Relaxed structures from a DFT study of the aqueous equilibrium [NiF3(H2O)3]⁻ ⇌ [NiF3(OH)(H2O)2]²⁻ + H⁺

They can include metastable forms and fragments. Learned potentials proposed many of the starting structures.

A dissolved species (3 F, 6 H, 1 Ni and 3 O atoms, charge -1, triplet), relaxed in B3LYP-D4 in a continuum of water:
13
pbc="F F F"
Ni 0.098 0.191 -0.274
F 0.147 1.788 -1.436
F -0.342 1.168 1.449
F 0.519 -1.137 -1.676
O 0.02 -1.36 1.35
O -2.01 -0.091 -0.547
O 2.208 0.284 0.101
H -0.226 -0.558 1.868
H -0.789 -1.893 1.301
H -2.477 0.577 -0.019
H -2.287 0.075 -1.463
H 2.554 1.183 -0.019
H 2.585 -0.227 -0.636

A dissolved species (3 F, 4 H, 1 Ni and 2 O atoms, charge -1, triplet), relaxed in B3LYP-D4 in a continuum of water:
10
pbc="F F F"
Ni -0.064 0.1 -0.003
F 0.294 1.163 1.596
F -0.891 -0.312 -1.723
F 1.079 -1.456 0.28
O 1.357 1.279 -1.046
O -1.799 -0.669 0.945
H 1.663 0.849 -1.861
H 2.159 1.451 -0.527
H -2.156 -1.444 0.482
H -1.642 -0.962 1.857

A dissolved species (3 F, 6 H, 1 Ni and 3 O atoms, charge -1, triplet), relaxed in B3LYP-D4 in a continuum of water:
13
pbc="F F F"
Ni -0.09 -0.313 0.005
F 1.532 -0.712 1.07
F -1.557 0.522 -1.117
F -0.975 -2.064 0.25
O -0.941 0.471 1.813
O 0.945 -0.959 -1.757
O 0.607 1.751 -0.495
H 0.553 2.347 0.268
H -0.281 0.239 2.489
H 1.768 -1.379 -1.458
H 0.462 -1.663 -2.219
H -0.284 1.782 -0.914
H -1.738 -0.022 2.065

A dissolved species (3 F, 6 H, 1 Ni and 3 O atoms, charge -1, triplet), relaxed in B3LYP-D4 in a continuum of water:
13
pbc="F F F"
Ni -0.045 -0.335 -0.308
F -0.516 -1.859 -1.474
F 0.457 0.927 -1.747
F -0.468 -1.248 1.451
O 1.998 -0.981 -0.216
O -2.031 0.47 -0.386
O 0.483 1.121 1.321
H -0.166 1.838 1.395
H 2.052 -1.9 -0.526
H -2.352 0.79 0.473
H 0.121 0.382 1.863
H -1.994 1.259 -0.952
H 2.462 -0.465 -0.895

A dissolved species (3 F, 6 H, 1 Ni and 3 O atoms, charge -1, triplet), relaxed in B3LYP-D4 in a continuum of water:
13
pbc="F F F"
Ni 0.403 0.167 0.195
F 0.412 -1.827 -0.178
F 2.076 0.22 1.243
F 0.01 2.102 0.301
O 1.435 0.583 -1.639
O -1.419 -0.275 -1.052
O -0.787 -0.241 1.932
H 1.29 1.533 -1.783
H 1.028 0.15 -2.408
H -2.234 -0.239 -0.528
H -1.068 -1.189 -0.931
H -0.437 0.206 2.72
H -0.71 -1.189 2.127

A dissolved species (3 F, 4 H, 1 Ni and 2 O atoms, charge -1, triplet), relaxed in B3LYP-D4 in a continuum of water:
10
pbc="F F F"
Ni 0.139 -0.185 0.712
F -0.122 0.869 2.337
F 0.407 -1.902 1.6
F 1.93 0.317 0.136
O -0.344 -1.323 -1.022
O -0.85 1.435 -0.252
H 0.087 -2.191 -0.957
H -0.782 2.173 0.377
H -0.037 -0.945 -1.862
H -0.428 1.752 -1.068

A dissolved species (3 F, 6 H, 1 Ni and 3 O atoms, charge -1, triplet), relaxed in B3LYP-D4 in a continuum of water:
13
pbc="F F F"
Ni -0.564 -0.009 0.092
F -1.365 -1.834 0.049
F -0.912 0.413 2.021
F -2.083 0.981 -0.714
O 1.233 -0.758 1.081
O 0.431 1.879 -0.203
O 0.114 -0.686 -1.854
H 0.799 -0.508 1.924
H 1.257 -1.728 1.086
H 0.661 2.305 0.639
H -0.358 2.355 -0.518
H -0.285 -1.565 -1.711
H 1.071 -0.845 -1.893

A dissolved species (3 F, 4 H, 1 Ni and 2 O atoms, charge -1, triplet), relaxed in B3LYP-D4 in a continuum of water:
10
pbc="F F F"
Ni -0.41 0.343 -0.748
F -0.289 1.731 -2.122
F 0.349 -1.042 -1.908
F -1.556 1.425 0.417
O 1.365 0.752 0.289
O -1.03 -1.271 0.506
H 1.956 -0.017 0.344
H -1.219 -0.958 1.405
H 1.203 1.013 1.211
H -0.37 -1.977 0.606

A dissolved species (3 F, 4 H, 1 Ni and 2 O atoms, charge -1, triplet), relaxed in B3LYP-D4 in a continuum of water:
10
pbc="F F F"
Ni -0.211 0.053 -0.031
F 0.654 1.208 -1.346
F -2.097 0.484 -0.264
F -0.24 -1.289 1.388
O 0.165 1.529 1.452
O -0.181 -1.526 -1.452
H 0.468 -1.36 -2.156
H 0.486 1.121 2.273
H 0.091 -2.364 -1.042
H 0.864 2.144 1.178

A dissolved species (3 F, 2 H, 1 Ni and 1 O atoms, charge -1, triplet), relaxed in B3LYP-D4 in a continuum of water:
7
pbc="F F F"
Ni -0.752 -0.217 0.053
F -0.262 -0.701 1.832
F -2.453 -1.034 -0.217
F -1.071 1.64 -0.237
O 1.219 -0.125 -0.603
H 1.464 0.756 -0.934
H 1.855 -0.319 0.106

A dissolved species (3 F, 6 H, 1 Ni and 3 O atoms, charge -1, triplet), relaxed in B3LYP-D4 in a continuum of water:
13
pbc="F F F"
Ni 0.115 -0.153 -0.43
F -1.603 0.152 -1.364
F 1.152 -0.668 -2.029
F 1.637 -0.292 0.902
O 0.475 1.939 -0.767
O -0.747 0.332 1.589
O -0.385 -2.19 0.006
H -0.366 2.223 -1.164
H 0.199 0.217 1.84
H 0.36 -2.59 0.485
H -0.929 1.279 1.695
H -0.464 -2.711 -0.809
H 0.556 2.461 0.048

A dissolved species (3 F, 4 H, 1 Ni and 2 O atoms, charge -1, triplet), relaxed in B3LYP-D4 in a continuum of water:
10
pbc="F F F"
Ni -0.064 0.202 -0.004
F 0.474 -0.322 -1.807
F -0.611 2.059 -0.227
F -0.364 -0.099 1.899
O 1.972 0.644 0.417
O -1.982 -0.623 -0.412
H 2.258 0.278 1.27
H 2.562 0.247 -0.246
H -2.301 -1.192 0.307
H -1.945 -1.194 -1.197

A dissolved species (3 F, 6 H, 1 Ni and 3 O atoms, charge -1, triplet), relaxed in B3LYP-D4 in a continuum of water:
13
pbc="F F F"
Ni -0.217 0.264 -0.329
F 1.313 -0.863 -1.033
F -0.558 1.267 -1.996
F -1.61 1.157 0.754
O 0.406 -1.095 1.351
O -1.562 -1.305 -0.901
O 1.143 1.759 0.401
H -2.317 -0.954 -1.401
H 1.082 -1.349 0.68
H 0.894 -0.623 2.044
H -1.105 -1.895 -1.522
H 1.9 1.391 0.886
H 0.631 2.248 1.067

A dissolved species (3 F, 6 H, 1 Ni and 3 O atoms, charge -1, triplet), relaxed in B3LYP-D4 in a continuum of water:
13
pbc="F F F"
Ni 0.373 -0.197 -0.469
F 2.307 -0.589 -0.159
F 0.584 1.331 -1.748
F -0.004 -1.613 -1.803
O -1.663 0.575 -0.627
O -0.218 -1.755 0.905
O 0.811 1.087 1.224
H -1.296 1.266 -1.216
H -1.047 -1.569 1.374
H 1.744 0.798 1.168
H 0.821 2.023 0.965
H -1.955 1.048 0.169
H -0.455 -2.404 0.218

A dissolved species with 12 outer waters (3 F, 30 H, 1 Ni and 15 O atoms, charge -1, triplet), relaxed in B3LYP-D4 in a continuum of water:
49
pbc="F F F"
Ni 0.127 -0.531 -0.128
F -0.928 -2.293 -0.182
F -0.52 -0.2 1.761
F -1.466 0.479 -0.968
O 1.786 -1.57 0.645
O 1.275 1.269 -0.093
O 0.833 -0.822 -2.082
H 2.332 -1.054 1.288
H 1.465 -2.37 1.119
H 1.274 1.594 0.844
H 0.803 1.953 -0.63
H 0.344 -1.571 -2.494
H 1.797 -1.041 -2.143
O 3.409 0.033 2.213
H 2.745 0.703 2.475
H 3.795 0.388 1.384
O 3.938 0.829 -0.447
H 4.43 1.615 -0.727
H 2.986 1.098 -0.422
O -0.897 3.524 3.044
H -1.557 2.819 2.815
H -0.96 4.172 2.327
O -2.573 -0.541 -3.163
H -2.287 0.005 -3.91
H -2.15 -0.128 -2.37
O -2.483 1.362 2.541
H -1.762 0.741 2.26
H -3.107 1.329 1.786
O -0.371 2.754 -1.663
H -0.806 3.5 -1.223
H -0.933 1.964 -1.46
O -0.98 -2.808 -2.786
H -1.607 -2.1 -3.06
H -1.029 -2.774 -1.801
O 3.529 -1.257 -2.193
H 3.801 -0.501 -1.618
H 3.892 -1.053 -3.068
O 1.121 1.643 2.591
H 0.482 0.899 2.424
H 0.543 2.409 2.81
O 0.346 -3.727 1.598
H -0.239 -3.309 0.915
H 0.607 -4.582 1.224
O -3.808 0.726 0.169
H -4.428 1.146 -0.445
H -2.937 0.689 -0.307
O -3.523 -2.102 0.495
H -2.57 -2.155 0.253
H -3.743 -1.153 0.399

A dissolved species with 12 outer waters (3 F, 30 H, 1 Ni and 15 O atoms, charge -1, triplet), relaxed in B3LYP-D4 in a continuum of water:
49
pbc="F F F"
Ni 0.039 0.178 -0.012
F -1.016 -1.514 0.339
F -0.583 0.996 1.777
F -1.534 0.988 -1.005
O 1.743 -0.604 1.007
O 1.15 1.89 -0.518
O 0.822 -0.661 -1.801
H 1.939 -0.006 1.764
H 1.479 -1.456 1.422
H 1.862 2.202 0.095
H 0.525 2.644 -0.626
H 0.606 -1.621 -1.993
H 1.79 -0.608 -1.786
O -2.734 -0.166 -2.956
H -2.334 0.326 -2.181
H -3.575 0.274 -3.151
O 3.115 2.762 1.179
H 2.771 2.276 1.966
H 3.961 2.34 0.969
O -1.038 3.562 -0.829
H -1.201 3.708 0.13
H -1.366 2.639 -0.973
O 0.054 -2.493 -5.225
H -0.06 -1.536 -4.99
H 0.907 -2.541 -5.682
O -0.32 0.064 -4.303
H 0.182 -0.05 -3.468
H -1.254 0.034 -3.996
O 1.745 1.335 3.016
H 1.659 0.948 3.918
H 0.83 1.324 2.643
O 0.376 -2.762 2.07
H 0.463 -3.719 1.949
H -0.24 -2.434 1.354
O 0.131 -3.142 -2.511
H -0.822 -3.067 -2.254
H 0.136 -3.025 -3.489
O 1.149 -0.003 5.363
H 0.79 0.546 6.077
H 0.356 -0.333 4.864
O -0.876 -0.845 3.735
H -0.835 -0.173 3.013
H -0.488 -1.645 3.323
O -2.409 -2.601 -1.589
H -2.654 -1.828 -2.144
H -1.946 -2.189 -0.813
O -1.426 3.484 1.943
H -1.111 2.544 1.916
H -0.759 3.956 2.463

A dissolved species (3 F, 3 H, 1 Ni and 2 O atoms, charge -2, triplet), relaxed in B3LYP-D4 in a continuum of water:
9
pbc="F F F"
Ni -0.299 -0.187 -0.441
F 1.529 -0.032 -1.342
F -1.002 -1.573 -1.659
F -1.103 1.431 -1.198
O -1.344 -0.728 1.125
O 1.119 1.086 0.897
H 1.671 0.807 0.123
H -2.015 -1.368 0.848
H 1.444 0.564 1.647

A dissolved species (3 F, 1 H, 1 Ni and 1 O atoms, charge -2, triplet), relaxed in B3LYP-D4 in a continuum of water:
6
pbc="F F F"
Ni 0.102 0.234 0.408
F 0.51 -1.479 1.259
F -1.725 0.464 1.021
F 0.681 2.104 0.406
O 0.269 -0.185 -1.483
H 0.164 -1.139 -1.611

A dissolved species (3 F, 1 H, 1 Ni and 1 O atoms, charge -2, triplet), relaxed in B3LYP-D4 in a continuum of water:
6
pbc="F F F"
Ni 0.273 0.05 0.294
F 1.979 0.422 1.178
F 0.219 1.435 -1.079
F -0.917 0.642 1.716
O -0.621 -1.416 -0.619
H -0.934 -1.134 -1.49

A dissolved species (3 F, 5 H, 1 Ni and 3 O atoms, charge -2, triplet), relaxed in B3LYP-D4 in a continuum of water:
12
pbc="F F F"
Ni 0.533 -0.014 -0.128
F 2.083 -0.149 1.08
F 0.84 1.906 -0.729
F 1.281 -0.837 -1.79
O -0.478 -1.632 0.589
O -1.088 0.488 -1.715
O -0.915 0.674 1.621
H -0.381 0.834 2.414
H 0.139 -2.202 1.069
H -0.57 1.323 -1.628
H -0.925 -0.327 1.502
H -0.519 -0.064 -2.285

A dissolved species (3 F, 3 H, 1 Ni and 2 O atoms, charge -2, triplet), relaxed in B3LYP-D4 in a continuum of water:
9
pbc="F F F"
Ni 0.096 0.002 -0.404
F 0.446 1.664 0.731
F 0.332 -1.891 -0.896
F -1.852 0.16 -0.542
O 0.916 0.758 -2.015
O -0.035 -0.542 1.873
H 0.955 0.066 -2.691
H -0.968 -0.655 2.113
H 0.11 0.438 1.831

A dissolved species (3 F, 3 H, 1 Ni and 2 O atoms, charge -2, triplet), relaxed in B3LYP-D4 in a continuum of water:
9
pbc="F F F"
Ni 0.208 -0.271 -0.26
F 0.6 1.732 -0.338
F -0.802 -0.423 -1.93
F -0.346 -1.933 0.642
O 2.074 -0.782 -0.578
O -1.541 0.928 0.752
H -1.475 0.887 1.719
H 2.153 -1.742 -0.479
H -0.871 1.603 0.471

A dissolved species (3 F, 5 H, 1 Ni and 3 O atoms, charge -2, triplet), relaxed in B3LYP-D4 in a continuum of water:
12
pbc="F F F"
Ni -0.372 -0.429 -0.297
F -2.33 -0.044 -0.086
F -0.239 0.404 -2.136
F -0.405 -2.315 -0.852
O 1.977 -0.442 -0.039
O 0.077 -0.741 1.659
O -0.547 1.943 -0.049
H 1.516 -0.597 0.842
H 2.307 0.469 0
H -0.119 -1.659 1.893
H -1.467 1.626 0.078
H -0.399 1.786 -1.01

A dissolved species (3 F, 1 H, 1 Ni and 1 O atoms, charge -2, singlet), relaxed in B3LYP-D4 in a continuum of water:
6
pbc="F F F"
Ni 0.231 0.307 -0.022
F 1.075 1.767 -0.846
F -0.655 -0.098 -1.603
F 1.105 0.692 1.572
O -0.603 -1.139 0.797
H -1.153 -1.527 0.101

A dissolved species with 12 outer waters (3 F, 29 H, 1 Ni and 15 O atoms, charge -2, triplet), relaxed in B3LYP-D4 in a continuum of water:
48
pbc="F F F"
Ni 0.083 0.203 0.287
F 1.243 -0.612 1.759
F 1.217 1.91 0.111
F 1.286 -0.703 -1.15
O -1.19 -1.402 0.377
O -1.227 0.977 -1.239
O -1.026 1.321 1.72
H -0.458 1.669 2.451
H -0.676 -2.171 0.666
H -0.727 1.623 -1.794
H -1.719 0.759 2.124
H -1.47 0.206 -1.805
O 0.408 -2.816 -2.538
H 0.787 -2.081 -2.001
H -0.536 -2.568 -2.582
O 2.874 0.931 3.035
H 3.353 1.318 2.27
H 2.272 0.273 2.589
O 0.656 2.428 3.576
H 1.512 1.941 3.44
H 0.427 2.283 4.506
O -3.016 -0.553 1.936
H -2.308 -1.022 1.351
H -3.444 -1.231 2.477
O -2.051 -1.503 -2.078
H -3.026 -1.393 -2.069
H -1.772 -1.561 -1.103
O 1.853 0.534 -3.407
H 2.819 0.585 -3.457
H 1.664 0.055 -2.559
O 1.206 -3.178 1.353
H 1.259 -2.205 1.553
H 1.104 -3.606 2.215
O 3.803 -0.974 -0.448
H 3.836 -1.572 0.313
H 2.84 -0.914 -0.681
O 0.592 2.749 -2.28
H 0.903 2.551 -1.357
H 1.084 2.089 -2.819
O -3.847 1.077 -0.145
H -3.687 0.523 0.654
H -2.95 1.197 -0.522
O 3.791 1.703 0.472
H 2.818 1.829 0.308
H 3.945 0.783 0.164
O -4.798 -0.873 -1.822
H -5.177 -0.461 -2.613
H -4.53 -0.116 -1.24

A dissolved species with 12 outer waters (3 F, 29 H, 1 Ni and 15 O atoms, charge -2, triplet), relaxed in B3LYP-D4 in a continuum of water:
48
pbc="F F F"
Ni 0.03 0.129 0.192
F 1.652 -0.014 1.421
F 0.377 2.117 -0.248
F 1.16 -0.395 -1.441
O -0.501 -1.826 0.549
O -1.734 0.234 -1.057
O -1.166 0.845 1.809
H -0.646 1.342 2.487
H 0.291 -2.311 0.822
H -1.615 0.974 -1.699
H -1.575 0.078 2.265
H -1.714 -0.611 -1.569
O 0.727 0.53 -3.816
H 0.174 -0.122 -4.271
H 0.897 0.139 -2.913
O 2.187 -2.766 -1.472
H 1.764 -1.861 -1.485
H 1.454 -3.383 -1.612
O -4.003 -0.564 0.413
H -3.537 -0.954 1.188
H -3.278 -0.146 -0.1
O -2.293 -1.593 2.333
H -1.541 -1.808 1.657
H -2.249 -2.252 3.04
O 4.182 1.568 -1.447
H 5.128 1.764 -1.516
H 3.981 1.644 -0.48
O 3.551 1.738 1.22
H 3.038 2.566 1.326
H 2.848 1.036 1.306
O 2.619 -2.469 1.313
H 2.284 -1.539 1.386
H 2.536 -2.668 0.356
O -1.552 -2.393 -1.793
H -2.478 -2.655 -1.607
H -1.12 -2.304 -0.886
O 0.313 2.372 3.557
H 0.745 2.943 2.874
H -0.255 2.971 4.065
O -0.887 2.412 -2.523
H -0.341 1.847 -3.117
H -0.357 2.44 -1.684
O 1.495 3.643 1.454
H 1.366 4.575 1.227
H 1.029 3.107 0.742
O -4.287 -2.808 -1.151
H -4.262 -2.014 -0.558
H -4.437 -3.558 -0.556

A dissolved species with 12 outer waters (3 F, 27 H, 1 Ni and 14 O atoms, charge -2, triplet), relaxed in B3LYP-D4 in a continuum of water:
45
pbc="F F F"
Ni -0.079 0.195 0.236
F 1.025 0.566 -1.406
F -1.768 0.356 -0.9
F -0.166 2.038 0.933
O -1.044 -0.871 1.61
O 1.699 -0.432 1.162
H 2.433 0.229 1.159
H -2 -0.715 1.562
H 1.503 -0.624 2.112
O 3.652 1.498 1.12
H 3.537 1.824 0.187
H 4.585 1.257 1.215
O -2.052 -1.735 -2.53
H -2.089 -2.55 -1.978
H -1.998 -0.987 -1.889
O -2.132 -4.04 -0.985
H -3.023 -4.172 -0.627
H -1.566 -3.826 -0.195
O -0.506 -3.354 1.054
H -0.612 -3.858 1.873
H -0.738 -2.393 1.294
O 0.426 -0.949 -3.473
H -0.428 -1.354 -3.187
H 0.693 -0.399 -2.692
O -3.862 -0.085 0.642
H -3.12 0.1 0.014
H -4.272 -0.895 0.305
O 0.909 1.575 4.819
H 1.648 1.587 5.445
H 1.236 2.073 4.021
O -0.517 1.113 -4.984
H -0.159 0.322 -4.5
H -1.165 0.752 -5.607
O 0.631 -0.949 3.641
H 0.684 -0.078 4.096
H -0.143 -0.884 3.01
O 1.658 2.863 2.56
H 2.469 2.46 2.188
H 0.941 2.562 1.931
O 2.945 2.293 -1.352
H 3.548 2.083 -2.08
H 2.201 1.63 -1.425
O -1.82 2.292 -2.76
H -1.782 1.585 -2.075
H -1.381 1.9 -3.546

A dissolved species with 12 outer waters (3 F, 27 H, 1 Ni and 14 O atoms, charge -2, triplet), relaxed in B3LYP-D4 in a continuum of water:
45
pbc="F F F"
Ni 0.184 0.085 0.052
F 1.05 0.344 -1.747
F -1.445 -0.675 -0.93
F -0.315 1.987 0.339
O -0.534 -0.658 1.754
O 2.123 0.146 0.826
H 2.736 -0.403 0.272
H -1.496 -0.75 1.673
H 2.214 -0.241 1.731
O -1.031 3.295 -1.837
H -0.238 3.152 -2.4
H -0.781 2.858 -0.983
O 1.71 -2.139 -2.314
H 1.022 -2.622 -1.798
H 1.438 -1.191 -2.217
O 0.818 2.991 2.483
H 1.764 3.059 2.285
H 0.41 2.635 1.649
O -3.439 -0.746 0.799
H -3.844 -1.624 0.752
H -2.753 -0.746 0.087
O 0.627 -2.945 1.911
H 0.131 -3.529 2.504
H 0.103 -2.065 1.887
O 1.233 2.456 -3.243
H 1.217 1.641 -2.669
H 2.049 2.919 -3.002
O -5.125 1.225 -1.952
H -4.171 1.182 -2.218
H -5.579 1.585 -2.727
O 0.264 0.606 3.909
H -0.123 0.137 3.103
H 0.515 1.484 3.547
O 3.722 -1.572 -0.569
H 4.437 -1.167 -1.083
H 3.058 -1.872 -1.244
O 2.358 -1.098 3.293
H 1.667 -0.503 3.673
H 1.852 -1.867 2.954
O -2.484 1.061 -2.651
H -2.02 1.899 -2.415
H -2.083 0.39 -2.046
O -0.367 -3.187 -0.764
H -0.862 -2.34 -0.828
H -0.014 -3.196 0.153
